Relaxed structures from a DFT study of Mg at the Σ5 (001) twist grain boundary in fcc Rh

They can include metastable forms and reference structures, such as a clean host or a free molecule. Learned potentials proposed many of the starting structures, and made any amorphous part.

A periodic cell (MgRh149), relaxed in r2SCAN with the first 20 atoms held:
150
Lattice="6.0093 6.0093 0 -6.0093 6.0093 0 -1.7949 2.9904 29.013" pbc="T T T"
Rh 1.199 3.612 0.053
Rh 1.199 9.621 0.053
Rh -1.803 6.61 1.849
Rh 4.206 6.611 1.849
Rh 0.623 1.818 2.097
Rh -0.586 4.186 2.097
Rh -4.228 5.393 2.096
Rh 1.781 5.392 2.096
Rh 0.623 7.827 2.097
Rh -3.02 9.035 2.098
Rh 2.989 9.035 2.098
Rh -0.586 10.195 2.097
Rh -1.814 4.178 28.816
Rh -4.18 5.386 28.814
Rh -3.021 7.82 28.818
Rh 2.988 7.82 28.818
Rh -5.389 9.029 28.817
Rh 0.62 9.029 28.817
Rh -1.814 10.187 28.816
Rh -4.18 11.394 28.814
Rh -1.206 2.391 3.912
Rh -2.4 4.822 3.915
Rh 3.609 4.822 3.914
Rh -0.013 6.012 3.914
Rh -3.594 7.207 3.915
Rh 2.414 7.206 3.915
Rh -1.206 8.401 3.913
Rh -0.012 12.021 3.915
Rh 1.203 3.606 3.953
Rh 1.203 9.615 3.952
Rh 0.6 1.794 5.825
Rh -0.607 4.209 5.825
Rh -4.204 5.416 5.829
Rh 1.805 5.416 5.828
Rh -1.802 6.61 5.827
Rh 4.206 6.61 5.826
Rh 0.6 7.806 5.826
Rh -2.997 9.011 5.825
Rh 3.012 9.013 5.825
Rh -0.609 10.218 5.825
Rh -1.196 2.404 7.719
Rh 1.197 3.605 7.728
Rh -2.409 4.804 7.724
Rh 0 6.009 7.726
Rh -3.6 7.217 7.727
Rh 2.409 7.219 7.726
Rh -1.195 8.413 7.723
Rh 1.196 9.616 7.729
Rh -2.41 10.812 7.725
Rh -0.001 12.018 7.725
Rh -0.596 4.213 9.626
Rh -4.207 5.41 9.624
Rh 1.803 5.41 9.623
Rh -1.804 6.603 9.621
Rh 4.201 6.606 9.621
Rh -5.402 7.807 9.627
Rh 0.609 7.812 9.627
Rh -3.012 9.016 9.627
Rh 2.998 9.021 9.627
Rh -0.601 10.225 9.627
Rh -1.203 2.404 11.501
Rh 1.196 3.619 11.53
Rh -2.415 4.803 11.529
Rh 0.013 6.009 11.54
Rh -3.609 7.197 11.54
Rh 2.41 7.198 11.528
Rh -1.203 8.413 11.507
Rh 1.205 9.629 11.543
Rh -2.414 10.822 11.54
Rh 0.013 12.027 11.53
Rh -1.791 6.619 13.348
Rh 0.593 7.825 13.348
Rh -2.995 9.003 13.346
Rh -0.614 10.209 13.349
Rh -0.617 4.191 13.359
Rh 4.221 6.629 13.359
Rh -5.426 7.832 13.362
Rh 3.023 8.997 13.36
Rh -4.206 5.408 13.6
Rh 1.803 5.408 13.599
Rh -1.198 2.396 15.416
Mg -1.199 8.408 15.406
Rh -2.426 5.939 15.643
Rh 1.27 7.177 15.64
Rh -3.667 9.633 15.642
Rh 0.033 10.872 15.645
Rh -0.007 4.844 15.659
Rh -4.759 7.212 15.656
Rh 2.364 9.598 15.659
Rh -2.387 11.965 15.656
Rh -1.803 4.185 17.479
Rh -4.202 5.4 17.513
Rh 1.807 5.4 17.511
Rh -0.594 6.617 17.476
Rh -2.987 7.804 17.477
Rh 3.022 7.8 17.478
Rh -5.416 9.01 17.479
Rh 0.593 9.006 17.478
Rh -1.801 10.192 17.477
Rh -0.593 12.624 17.479
Rh -1.196 2.395 19.399
Rh 0.002 4.789 19.395
Rh -2.388 6.006 19.389
Rh -4.815 7.204 19.397
Rh 1.201 7.213 19.389
Rh -1.196 8.405 19.385
Rh -3.596 9.596 19.388
Rh 2.42 9.604 19.395
Rh -0.008 10.805 19.389
Rh -2.398 12.022 19.395
Rh -1.806 4.198 21.288
Rh -4.202 5.401 21.29
Rh 1.807 5.401 21.29
Rh -0.591 6.602 21.29
Rh -3.001 7.798 21.286
Rh 3.01 7.796 21.287
Rh -5.405 9.013 21.287
Rh 0.605 9.011 21.286
Rh -1.803 10.209 21.286
Rh -0.588 12.613 21.292
Rh 0.009 4.8 23.189
Rh -2.399 5.996 23.189
Rh -4.803 7.211 23.19
Rh 1.205 7.209 23.188
Rh -7.213 8.405 23.187
Rh -1.203 8.405 23.184
Rh -3.601 9.607 23.186
Rh 2.407 9.605 23.187
Rh 0.01 10.809 23.189
Rh -2.397 12.005 23.19
Rh -1.791 4.2 25.087
Rh -4.204 5.409 25.089
Rh -0.599 6.603 25.084
Rh -2.999 7.799 25.084
Rh 3.011 7.797 25.085
Rh -5.413 9.005 25.087
Rh 0.598 9.002 25.086
Rh -1.789 10.21 25.086
Rh -4.205 11.418 25.089
Rh -0.597 12.613 25.085
Rh 0.001 4.814 26.999
Rh -2.387 6.007 26.999
Rh -4.816 7.2 26.999
Rh 1.192 7.2 26.999
Rh -7.203 8.392 27.001
Rh -1.194 8.393 27
Rh -3.601 9.607 26.961
Rh 2.408 9.607 26.961
Rh 0.001 10.822 27
Rh -2.387 12.015 26.998

A periodic cell (MgRh149), relaxed in r2SCAN with the first 20 atoms held:
150
Lattice="6.0093 6.0093 0 -6.0093 6.0093 0 -1.7949 2.9904 29.013" pbc="T T T"
Rh 1.199 3.612 0.053
Rh 1.199 9.621 0.053
Rh -1.803 6.61 1.849
Rh 4.206 6.611 1.849
Rh 0.623 1.818 2.097
Rh -0.586 4.186 2.097
Rh -4.228 5.393 2.096
Rh 1.781 5.392 2.096
Rh 0.623 7.827 2.097
Rh -3.02 9.035 2.098
Rh 2.989 9.035 2.098
Rh -0.586 10.195 2.097
Rh -1.814 4.178 28.816
Rh -4.18 5.386 28.814
Rh -3.021 7.82 28.818
Rh 2.988 7.82 28.818
Rh -5.389 9.029 28.817
Rh 0.62 9.029 28.817
Rh -1.814 10.187 28.816
Rh -4.18 11.394 28.814
Rh -1.207 2.391 3.91
Rh -2.401 4.82 3.915
Rh 3.609 4.824 3.916
Rh -0.014 6.011 3.916
Rh -3.594 7.206 3.915
Rh 2.412 7.207 3.916
Rh -1.207 8.401 3.91
Rh -0.013 12.023 3.915
Rh 1.204 3.606 3.954
Rh 1.201 9.616 3.952
Rh 0.6 1.796 5.826
Rh -0.61 4.209 5.827
Rh -4.206 5.416 5.829
Rh 1.804 5.417 5.832
Rh -1.803 6.609 5.826
Rh 4.206 6.61 5.827
Rh 0.597 7.805 5.827
Rh -2.998 9.012 5.826
Rh 3.009 9.011 5.825
Rh -0.611 10.219 5.825
Rh -1.198 2.404 7.722
Rh 1.194 3.607 7.731
Rh -2.413 4.801 7.725
Rh -0.003 6.01 7.728
Rh -3.599 7.217 7.726
Rh 2.408 7.219 7.728
Rh -1.197 8.414 7.723
Rh 1.192 9.617 7.729
Rh -2.412 10.813 7.727
Rh -0.002 12.021 7.726
Rh -0.599 4.219 9.628
Rh -4.209 5.411 9.619
Rh 1.8 5.411 9.633
Rh -1.817 6.611 9.616
Rh 4.199 6.601 9.623
Rh -5.41 7.802 9.621
Rh 0.61 7.809 9.628
Rh -3.018 9.021 9.628
Rh 3.001 9.027 9.621
Rh -0.593 10.218 9.621
Rh -1.206 2.405 11.502
Rh 1.198 3.621 11.539
Rh -2.416 4.806 11.534
Rh 0.012 6.014 11.538
Rh -3.604 7.199 11.535
Rh 2.402 7.198 11.538
Rh -1.205 8.414 11.503
Rh 1.194 9.629 11.537
Rh -2.418 10.819 11.536
Rh 0.009 12.026 11.535
Rh -0.669 4.181 13.373
Rh -1.764 6.601 13.357
Rh 4.266 6.64 13.372
Rh -5.401 7.859 13.358
Rh 0.571 7.879 13.375
Rh -2.978 8.952 13.372
Rh 2.992 8.973 13.355
Rh -0.647 10.23 13.358
Rh -4.209 5.41 13.598
Mg 1.8 5.408 13.61
Rh -1.2 2.397 15.413
Rh -1.201 8.405 15.416
Rh 0.011 4.814 15.669
Rh -2.418 5.985 15.657
Rh -4.788 7.185 15.652
Rh 1.217 7.196 15.666
Rh -3.618 9.616 15.667
Rh 2.388 9.625 15.655
Rh 0.02 10.825 15.658
Rh -2.409 11.998 15.667
Rh -1.807 4.185 17.485
Rh -4.204 5.4 17.513
Rh 1.805 5.401 17.507
Rh -0.601 6.617 17.474
Rh -2.99 7.8 17.486
Rh 3.021 7.808 17.474
Rh -5.419 9.003 17.475
Rh 0.591 9.011 17.488
Rh -1.799 10.193 17.473
Rh -0.592 12.625 17.484
Rh -1.198 2.396 19.395
Rh -0.007 4.8 19.39
Rh -2.395 6.008 19.39
Rh -4.81 7.208 19.392
Rh 1.203 7.211 19.392
Rh -1.198 8.406 19.394
Rh -3.602 9.6 19.39
Rh 2.412 9.602 19.391
Rh -0.005 10.805 19.39
Rh -2.393 12.013 19.39
Rh -1.804 4.201 21.289
Rh -4.204 5.402 21.294
Rh 1.806 5.402 21.29
Rh -0.593 6.604 21.292
Rh -3.003 7.8 21.289
Rh 3.008 7.799 21.288
Rh -5.407 9.011 21.288
Rh 0.604 9.011 21.289
Rh -1.805 10.209 21.288
Rh -0.594 12.611 21.294
Rh 0.009 4.801 23.189
Rh -2.4 5.998 23.19
Rh -4.806 7.21 23.19
Rh 1.205 7.21 23.19
Rh -7.214 8.406 23.188
Rh -1.205 8.405 23.188
Rh -3.604 9.607 23.187
Rh 2.408 9.607 23.188
Rh 0.009 10.808 23.19
Rh -2.4 12.005 23.19
Rh -1.791 4.201 25.087
Rh -4.205 5.409 25.087
Rh -0.598 6.603 25.085
Rh -2.999 7.798 25.085
Rh 3.01 7.798 25.086
Rh -5.413 9.004 25.087
Rh 0.596 9.004 25.087
Rh -1.791 10.21 25.088
Rh -4.205 11.418 25.087
Rh -0.599 12.613 25.084
Rh 0.001 4.814 27
Rh -2.387 6.006 26.998
Rh -4.817 7.2 26.999
Rh 1.192 7.2 27
Rh -7.204 8.393 27
Rh -1.194 8.392 27
Rh -3.602 9.607 26.962
Rh 2.407 9.608 26.962
Rh 0.001 10.824 27
Rh -2.387 12.015 26.999

A periodic cell (MgRh149), relaxed in r2SCAN with the first 20 atoms held:
150
Lattice="6.0093 6.0093 0 -6.0093 6.0093 0 -1.7949 2.9904 29.013" pbc="T T T"
Rh 1.199 3.612 0.053
Rh 1.199 9.621 0.053
Rh -1.803 6.61 1.849
Rh 4.206 6.611 1.849
Rh 0.623 1.818 2.097
Rh -0.586 4.186 2.097
Rh -4.228 5.393 2.096
Rh 1.781 5.392 2.096
Rh 0.623 7.827 2.097
Rh -3.02 9.035 2.098
Rh 2.989 9.035 2.098
Rh -0.586 10.195 2.097
Rh -1.814 4.178 28.816
Rh -4.18 5.386 28.814
Rh -3.021 7.82 28.818
Rh 2.988 7.82 28.818
Rh -5.389 9.029 28.817
Rh 0.62 9.029 28.817
Rh -1.814 10.187 28.816
Rh -4.18 11.394 28.814
Rh -1.202 2.391 3.912
Rh -2.396 4.821 3.915
Rh 3.613 4.821 3.915
Rh -0.009 6.012 3.915
Rh -3.591 7.206 3.914
Rh 2.419 7.206 3.914
Rh -1.203 8.401 3.912
Rh -0.009 12.021 3.915
Rh 1.207 3.606 3.954
Rh 1.206 9.616 3.953
Rh 0.607 1.795 5.826
Rh -0.602 4.209 5.827
Rh -4.196 5.415 5.83
Rh 1.813 5.416 5.831
Rh -1.796 6.61 5.825
Rh 4.215 6.609 5.825
Rh 0.606 7.804 5.825
Rh -2.99 9.012 5.825
Rh 3.019 9.011 5.824
Rh -0.601 10.218 5.826
Rh -1.184 2.404 7.722
Rh 1.207 3.606 7.73
Rh -2.4 4.802 7.725
Rh 0.01 6.009 7.725
Rh -3.589 7.217 7.727
Rh 2.421 7.218 7.726
Rh -1.186 8.414 7.723
Rh 1.207 9.615 7.727
Rh -2.399 10.813 7.726
Rh 0.011 12.018 7.725
Rh -0.589 4.214 9.626
Rh -4.192 5.409 9.628
Rh 1.817 5.412 9.625
Rh -1.791 6.599 9.62
Rh 4.22 6.608 9.62
Rh -5.386 7.81 9.627
Rh 0.624 7.81 9.624
Rh -2.997 9.016 9.628
Rh 3.011 9.017 9.629
Rh -0.584 10.226 9.625
Rh -1.181 2.402 11.505
Rh 1.223 3.623 11.54
Rh -2.396 4.809 11.543
Rh 0.03 6.008 11.539
Rh -3.593 7.186 11.535
Rh 2.42 7.208 11.533
Rh -1.166 8.403 11.486
Rh 1.222 9.633 11.546
Rh -2.4 10.827 11.535
Rh 0.026 12.017 11.541
Rh -2.951 8.983 13.298
Rh -0.59 4.186 13.354
Rh -1.756 6.623 13.372
Rh 4.236 6.629 13.359
Rh -5.389 7.843 13.365
Rh 0.6 7.842 13.36
Rh 3.042 8.993 13.367
Rh -0.619 10.204 13.359
Rh -4.193 5.405 13.593
Rh 1.827 5.41 13.583
Rh -1.173 2.429 15.416
Rh -1.185 8.399 15.415
Rh -0.047 4.87 15.649
Mg -3.697 9.615 15.583
Rh -2.466 6.005 15.662
Rh -4.822 7.132 15.656
Rh 1.236 7.175 15.652
Rh 2.368 9.623 15.656
Rh -0.017 10.803 15.668
Rh -2.421 12.027 15.66
Rh -1.812 4.194 17.474
Rh -4.231 5.392 17.527
Rh 1.787 5.402 17.516
Rh -0.619 6.628 17.473
Rh -3.013 7.809 17.482
Rh 3.012 7.808 17.479
Rh -5.449 9.007 17.486
Rh 0.572 8.995 17.478
Rh -1.816 10.19 17.471
Rh -0.615 12.621 17.48
Rh -1.226 2.388 19.399
Rh -0.015 4.796 19.382
Rh -2.403 5.994 19.394
Rh -4.818 7.218 19.39
Rh 1.181 7.217 19.396
Rh -1.219 8.408 19.389
Rh -3.616 9.6 19.376
Rh 2.395 9.594 19.395
Rh -0.009 10.811 19.404
Rh -2.411 12.005 19.386
Rh -1.817 4.205 21.285
Rh -4.223 5.401 21.287
Rh 1.794 5.401 21.29
Rh -0.604 6.601 21.293
Rh -3.013 7.799 21.285
Rh 3.002 7.798 21.285
Rh -5.418 9.012 21.286
Rh 0.592 9.003 21.286
Rh -1.816 10.208 21.286
Rh -0.604 12.613 21.295
Rh -0.002 4.801 23.188
Rh -2.411 5.997 23.188
Rh -4.814 7.21 23.189
Rh 1.197 7.209 23.19
Rh -7.222 8.407 23.186
Rh -1.213 8.404 23.184
Rh -3.611 9.607 23.186
Rh 2.398 9.606 23.187
Rh -0.001 10.807 23.19
Rh -2.408 12.006 23.19
Rh -1.798 4.202 25.086
Rh -4.212 5.409 25.087
Rh -0.605 6.603 25.088
Rh -3.007 7.797 25.084
Rh 3.005 7.798 25.086
Rh -5.42 9.006 25.086
Rh 0.591 9.003 25.086
Rh -1.796 10.207 25.086
Rh -4.21 11.418 25.086
Rh -0.605 12.612 25.088
Rh -0.002 4.814 27
Rh -2.391 6.006 26.997
Rh -4.82 7.2 27
Rh 1.19 7.2 26.999
Rh -7.206 8.393 27
Rh -1.198 8.392 27
Rh -3.605 9.607 26.961
Rh 2.405 9.607 26.962
Rh -0.003 10.823 26.999
Rh -2.39 12.015 26.999

A periodic cell (MgRh149), relaxed in r2SCAN with the first 20 atoms held:
150
Lattice="6.0093 6.0093 0 -6.0093 6.0093 0 -1.7949 2.9904 29.013" pbc="T T T"
Rh 1.199 3.612 0.053
Rh 1.199 9.621 0.053
Rh -1.803 6.61 1.849
Rh 4.206 6.611 1.849
Rh 0.623 1.818 2.097
Rh -0.586 4.186 2.097
Rh -4.228 5.393 2.096
Rh 1.781 5.392 2.096
Rh 0.623 7.827 2.097
Rh -3.02 9.035 2.098
Rh 2.989 9.035 2.098
Rh -0.586 10.195 2.097
Rh -1.814 4.178 28.816
Rh -4.18 5.386 28.814
Rh -3.021 7.82 28.818
Rh 2.988 7.82 28.818
Rh -5.389 9.029 28.817
Rh 0.62 9.029 28.817
Rh -1.814 10.187 28.816
Rh -4.18 11.394 28.814
Rh -1.21 2.391 3.913
Rh -2.404 4.822 3.915
Rh 3.605 4.822 3.915
Rh -0.016 6.013 3.915
Rh -3.599 7.207 3.915
Rh 2.41 7.207 3.916
Rh -1.209 8.4 3.912
Rh -0.017 12.022 3.915
Rh 1.199 3.607 3.952
Rh 1.2 9.616 3.953
Rh 0.593 1.797 5.825
Rh -0.617 4.21 5.824
Rh -4.213 5.417 5.83
Rh 1.797 5.417 5.831
Rh -1.81 6.61 5.826
Rh 4.199 6.61 5.827
Rh 0.592 7.805 5.826
Rh -3.004 9.013 5.825
Rh 3.004 9.013 5.825
Rh -0.616 10.218 5.824
Rh -1.208 2.404 7.721
Rh 1.184 3.607 7.728
Rh -2.422 4.804 7.725
Rh -0.012 6.01 7.727
Rh -3.611 7.22 7.725
Rh 2.398 7.219 7.727
Rh -1.206 8.414 7.723
Rh 1.185 9.616 7.73
Rh -2.422 10.813 7.724
Rh -0.01 12.02 7.725
Rh -0.617 4.212 9.625
Rh -4.224 5.412 9.629
Rh 1.787 5.41 9.625
Rh -1.822 6.603 9.62
Rh 4.192 6.606 9.62
Rh -5.416 7.812 9.628
Rh 0.592 7.812 9.628
Rh -3.028 9.018 9.624
Rh 2.981 9.019 9.627
Rh -0.615 10.23 9.625
Rh -1.226 2.408 11.505
Rh 1.185 3.61 11.535
Rh -2.429 4.814 11.54
Rh -0.003 6.005 11.536
Rh -3.627 7.194 11.544
Rh 2.381 7.196 11.538
Rh -1.241 8.425 11.486
Rh 1.188 9.643 11.538
Rh -2.433 10.824 11.539
Rh -0.007 12.024 11.544
Rh 0.545 7.846 13.302
Rh -0.634 4.192 13.359
Rh -1.788 6.627 13.359
Rh 4.192 6.636 13.353
Rh -5.446 7.838 13.37
Rh -3.005 8.988 13.356
Rh 2.985 8.987 13.362
Rh -0.652 10.208 13.373
Rh -4.22 5.412 13.594
Rh 1.779 5.406 13.581
Rh -1.22 2.361 15.416
Rh -1.209 8.411 15.414
Mg 1.305 7.195 15.582
Rh -2.343 11.935 15.645
Rh 0.029 4.78 15.662
Rh -2.374 6.005 15.666
Rh -4.762 7.183 15.653
Rh -3.629 9.63 15.655
Rh 2.429 9.676 15.659
Rh 0.075 10.801 15.664
Rh -1.778 4.186 17.481
Rh -4.171 5.406 17.527
Rh 1.83 5.396 17.515
Rh -0.577 6.617 17.471
Rh -2.964 7.812 17.478
Rh 3.057 7.8 17.484
Rh -5.404 9 17.48
Rh 0.622 8.998 17.483
Rh -1.774 10.179 17.474
Rh -0.581 12.612 17.473
Rh -1.164 2.4 19.4
Rh 0.017 4.805 19.386
Rh -2.385 5.999 19.404
Rh -4.788 7.213 19.397
Rh 1.223 7.207 19.378
Rh -1.171 8.399 19.389
Rh -3.574 9.59 19.395
Rh 2.425 9.589 19.388
Rh 0.009 10.815 19.394
Rh -2.379 12.013 19.383
Rh -1.788 4.197 21.291
Rh -4.18 5.4 21.287
Rh 1.823 5.4 21.29
Rh -0.576 6.601 21.291
Rh -2.986 7.805 21.286
Rh 3.025 7.796 21.286
Rh -5.396 9.01 21.285
Rh 0.619 9.009 21.286
Rh -1.788 10.208 21.288
Rh -0.575 12.604 21.289
Rh 0.021 4.798 23.191
Rh -2.386 5.996 23.191
Rh -4.792 7.209 23.19
Rh 1.217 7.208 23.189
Rh -7.203 8.402 23.186
Rh -1.192 8.404 23.184
Rh -3.591 9.606 23.187
Rh 2.42 9.605 23.186
Rh 0.024 10.807 23.188
Rh -2.386 12.003 23.188
Rh -1.781 4.2 25.09
Rh -4.195 5.408 25.087
Rh -0.59 6.604 25.084
Rh -2.991 7.798 25.085
Rh 3.02 7.795 25.084
Rh -5.405 9.002 25.087
Rh 0.607 9.003 25.086
Rh -1.782 10.209 25.091
Rh -4.197 11.417 25.086
Rh -0.589 12.61 25.084
Rh 0.005 4.814 27
Rh -2.383 6.006 26.998
Rh -4.812 7.199 27
Rh 1.197 7.2 26.999
Rh -7.2 8.391 27
Rh -1.19 8.391 27.001
Rh -3.598 9.607 26.961
Rh 2.412 9.607 26.962
Rh 0.005 10.822 26.999
Rh -2.383 12.015 26.999

A periodic cell (MgRh149), relaxed in r2SCAN with the first 20 atoms held:
150
Lattice="6.0093 6.0093 0 -6.0093 6.0093 0 -1.7949 2.9904 29.013" pbc="T T T"
Rh 1.199 3.612 0.053
Rh 1.199 9.621 0.053
Rh -1.803 6.61 1.849
Rh 4.206 6.611 1.849
Rh 0.623 1.818 2.097
Rh -0.586 4.186 2.097
Rh -4.228 5.393 2.096
Rh 1.781 5.392 2.096
Rh 0.623 7.827 2.097
Rh -3.02 9.035 2.098
Rh 2.989 9.035 2.098
Rh -0.586 10.195 2.097
Rh -1.814 4.178 28.816
Rh -4.18 5.386 28.814
Rh -3.021 7.82 28.818
Rh 2.988 7.82 28.818
Rh -5.389 9.029 28.817
Rh 0.62 9.029 28.817
Rh -1.814 10.187 28.816
Rh -4.18 11.394 28.814
Rh -1.206 2.388 3.913
Rh -2.401 4.818 3.915
Rh 3.609 4.818 3.915
Rh -0.013 6.008 3.916
Rh -3.595 7.203 3.915
Rh 2.414 7.202 3.915
Rh -1.206 8.396 3.912
Rh -0.013 12.018 3.915
Rh 1.203 3.603 3.953
Rh 1.203 9.612 3.953
Rh 0.599 1.788 5.826
Rh -0.609 4.202 5.826
Rh -4.205 5.408 5.831
Rh 1.805 5.409 5.831
Rh -1.803 6.602 5.826
Rh 4.206 6.603 5.825
Rh 0.6 7.798 5.827
Rh -2.998 9.004 5.824
Rh 3.012 9.005 5.824
Rh -0.609 10.211 5.825
Rh -1.196 2.394 7.723
Rh 1.196 3.595 7.73
Rh -2.411 4.792 7.726
Rh -0.001 5.999 7.727
Rh -3.6 7.206 7.726
Rh 2.409 7.206 7.725
Rh -1.196 8.402 7.722
Rh 1.195 9.606 7.728
Rh -2.41 10.801 7.724
Rh -0.002 12.008 7.725
Rh -0.601 4.199 9.628
Rh -4.209 5.395 9.628
Rh 1.804 5.396 9.625
Rh -1.807 6.589 9.622
Rh 4.204 6.588 9.619
Rh -5.4 7.794 9.625
Rh 0.606 7.8 9.625
Rh -3.009 9.001 9.625
Rh 2.992 9.003 9.626
Rh -0.601 10.211 9.628
Rh -1.215 2.368 11.487
Rh 1.21 3.604 11.537
Rh -2.428 4.796 11.534
Rh 0.015 5.991 11.538
Rh -3.611 7.185 11.541
Rh 2.399 7.181 11.538
Rh -1.206 8.392 11.505
Rh 1.201 9.61 11.546
Rh -2.406 10.803 11.534
Rh 0.017 12.001 11.545
Rh -0.633 4.154 13.3
Rh -1.776 6.592 13.362
Rh 4.231 6.612 13.358
Rh -5.424 7.831 13.36
Rh 0.578 7.804 13.355
Rh -2.988 8.983 13.358
Rh 3.017 8.966 13.372
Rh -0.624 10.181 13.369
Rh -4.21 5.394 13.594
Rh 1.802 5.386 13.582
Rh -1.205 2.384 15.414
Rh -1.161 8.379 15.417
Mg 0.014 4.892 15.585
Rh 1.279 7.253 15.646
Rh -2.47 6.019 15.655
Rh -4.81 7.226 15.665
Rh -3.581 9.629 15.659
Rh 2.412 9.673 15.664
Rh 0.024 10.848 15.657
Rh -2.423 11.98 15.654
Rh -1.795 4.214 17.482
Rh -4.209 5.43 17.527
Rh 1.812 5.418 17.515
Rh -0.596 6.647 17.484
Rh -2.989 7.823 17.479
Rh 3.035 7.827 17.475
Rh -5.417 9.023 17.473
Rh 0.603 9.017 17.474
Rh -1.794 10.203 17.478
Rh -0.605 12.646 17.478
Rh -1.192 2.419 19.389
Rh -0.002 4.814 19.375
Rh -2.382 6.017 19.388
Rh -4.8 7.215 19.406
Rh 1.203 7.221 19.384
Rh -1.202 8.434 19.399
Rh -3.606 9.619 19.386
Rh 2.4 9.611 19.394
Rh -0.009 10.823 19.395
Rh -2.383 12.036 19.395
Rh -1.802 4.212 21.285
Rh -4.202 5.421 21.286
Rh 1.808 5.415 21.29
Rh -0.589 6.617 21.29
Rh -2.999 7.812 21.291
Rh 3.008 7.811 21.288
Rh -5.403 9.025 21.286
Rh 0.612 9.026 21.285
Rh -1.802 10.216 21.285
Rh -0.599 12.624 21.291
Rh 0.011 4.81 23.189
Rh -2.397 6.006 23.189
Rh -4.805 7.221 23.19
Rh 1.207 7.221 23.189
Rh -7.213 8.415 23.184
Rh -1.201 8.414 23.186
Rh -3.6 9.616 23.187
Rh 2.409 9.619 23.185
Rh 0.01 10.819 23.19
Rh -2.399 12.014 23.19
Rh -1.79 4.209 25.085
Rh -4.204 5.416 25.087
Rh -0.596 6.611 25.084
Rh -2.998 7.804 25.088
Rh 3.011 7.805 25.089
Rh -5.414 9.01 25.086
Rh 0.599 9.012 25.087
Rh -1.788 10.215 25.087
Rh -4.204 11.424 25.085
Rh -0.598 12.618 25.084
Rh 0.001 4.817 26.999
Rh -2.386 6.01 26.999
Rh -4.816 7.204 26.998
Rh 1.193 7.203 27
Rh -7.203 8.396 27
Rh -1.193 8.396 26.999
Rh -3.601 9.611 26.961
Rh 2.408 9.611 26.961
Rh 0.001 10.827 27.001
Rh -2.387 12.019 26.998
